Relaxed structures from a DFT study of these cases:
- isopropanol adsorbed on methylated amorphous SiO2 (a model of SiOCH), with 2.8 Si-CH3 and 1.4 OH per nm²
- the reaction OH* + iPrOH → OiPr* + H2O (iPrOH = isopropanol) on methylated amorphous SiO2 (a model of SiOCH), with 2.8 Si-CH3 and 1.4 OH per nm²
- the reaction iPrOH → OiPr* + H* (by O-H scission, opening one of the surface's Si-O bonds; iPrOH = isopropanol) on methylated amorphous SiO2 (a model of SiOCH), with 2.8 Si-CH3 and 1.4 OH per nm²

They can include metastable forms and reference structures, such as a clean host or a free molecule. Learned potentials proposed many of the starting structures, and made any amorphous part.

A slab (C7H28O57Si29), relaxed in r2SCAN+rVV10 with the first 34 atoms held:
121
Lattice="12.0481 0 0 -0.1842 12.0409 0 0 0 30" pbc="T T F"
H 6.495 8.504 6
H 1.397 2.37 6.221
H 5.891 4.253 6.189
H 11.44 11.547 6.236
O 0.269 11.59 6.618
O 0.771 2.226 6.933
O 8.161 3.645 7.092
H 10.634 4.226 7.212
Si 6.606 3.958 7.436
Si 6.571 8.685 7.449
Si 0.771 0.764 7.654
O 7.192 10.182 7.744
H 2.94 4.14 7.884
Si 9.444 3.98 8.027
O 5.941 2.668 8.148
O 7.549 7.546 8.092
O 5.076 8.57 8.086
O 2.237 0.405 8.21
O 6.488 5.182 8.481
O 9.145 0.083 8.704
O 11.695 0.874 8.784
O 9.067 5.368 8.81
O 3.884 10.753 8.875
O 9.703 2.679 8.951
Si 7.654 6.183 8.968
Si 7.948 10.878 9
Si 3.326 0.06 9.346
Si 10.2 1.178 9.301
Si 4.285 9.267 9.312
O 8.806 9.659 9.647
O 2.968 8.441 9.835
O 6.863 11.426 10.101
O 5.329 9.28 10.562
O 2.308 11.819 10.685
Si 3.046 4.325 9.314
O 3.031 5.916 9.472
O 4.455 1.177 9.658
Si 5.363 2.519 9.678
O 4.407 3.775 9.975
O 1.838 3.611 10.111
O 7.306 6.463 10.517
Si 2.856 7.033 10.594
O 10.363 1.157 10.916
O 6.457 2.612 10.884
Si 9.216 9.465 11.202
O 11.705 3.367 11.343
O 1.424 6.787 11.316
O 10.727 9.952 11.403
Si 1.258 3.342 11.589
O 8.964 3.258 11.621
O 4.129 7.056 11.611
O 9.015 7.961 11.732
Si 7.139 11.49 11.707
Si 10.412 2.518 11.812
Si 4.982 8.416 11.927
O 7.996 0.868 11.978
Si 7.615 2.427 12.014
Si 7.677 7.071 11.96
Si 1.943 0.301 12.102
O 8.232 10.378 12.091
O 1.859 1.933 12.159
O 0.251 11.838 12.344
O 6.418 7.96 12.519
O 1.645 4.545 12.636
Si 11.531 10.467 12.697
O 5.913 11.304 12.746
Si 1.157 6.099 12.767
O 4.018 9.295 12.886
O 8.001 5.931 13.036
O 0.545 9.285 13.014
O 2.679 11.647 13.241
O 10.533 2.392 13.413
O 11.69 6.15 13.353
O 7.319 2.663 13.6
O 1.96 7.094 13.798
Si 3.346 10.337 13.936
O 10.533 10.79 13.93
H 11.123 1.884 14.005
H 9.695 3.787 14.137
Si 1.206 8.479 14.259
Si 5.968 11.232 14.41
H 1.612 1.894 14.549
H 8.047 9.866 14.501
Si 8.529 5.775 14.573
O 8.931 0.638 14.696
O 9.282 4.367 14.798
Si 7.661 1.674 14.894
Si 11.262 6.612 14.895
O 9.67 6.928 14.885
H 6.589 8.958 14.852
O 2.286 9.513 14.865
O 4.477 10.86 14.932
O 6.387 0.674 14.986
C 7.092 9.911 15.018
Si 10.044 11.816 15.102
O -0.005 8.034 15.237
O 11.395 0.89 15.394
H 6.312 5.296 15.478
C 1.578 1.728 15.624
H 0.825 11.698 15.557
C 7.13 5.965 15.75
H 6.748 6.986 15.737
H 11.501 4.379 15.919
C 0.644 0.597 15.991
H 2.591 1.499 15.959
H 1.252 2.652 16.107
C 11.842 5.387 16.144
H 7.261 10.032 16.089
H 0.886 5.398 16.181
H 9.87 9.96 16.299
O 9.786 10.909 16.424
C 7.781 2.519 16.518
H 6.995 3.265 16.636
H 8.74 3.003 16.675
H 7.44 5.735 16.77
H 11.477 5.658 17.138
H 7.632 1.751 17.282
C 0.503 0.453 17.492
H 11.691 11.684 17.757
H 1.482 0.252 17.931
H 0.12 1.384 17.916
